Relaxed structures from a DFT study of gaseous CHFBr; name: bromofluoromethyl radical

They can include metastable forms and fragments. An ion may have rearranged or come apart. Learned potentials proposed many of the starting structures.

The neutral form of CHFBr (1 Br, 1 C, 1 F and 1 H atoms, doublet), relaxed in ωB97X-D3(BJ):
4
pbc="F F F"
C 0.27 0.037 -0.073
H 0.434 -0.592 -0.942
F -0.096 1.284 -0.361
Br -0.609 -0.729 1.377

The cation of CHFBr (1 Br, 1 C, 1 F and 1 H atoms, charge +1, singlet), relaxed in ωB97X-D3(BJ):
4
pbc="F F F"
C 0.055 0.021 -0.123
H 0.531 -0.554 -0.923
F -0.052 1.257 -0.312
Br -0.534 -0.724 1.358

The anion of CHFBr (1 Br, 1 C, 1 F and 1 H atoms, charge -1, singlet), relaxed in ωB97X-D3(BJ):
4
pbc="F F F"
C 0.541 -0.012 -0.268
H -0.194 -0.488 -0.952
F 0.082 1.332 -0.274
Br -0.43 -0.832 1.494
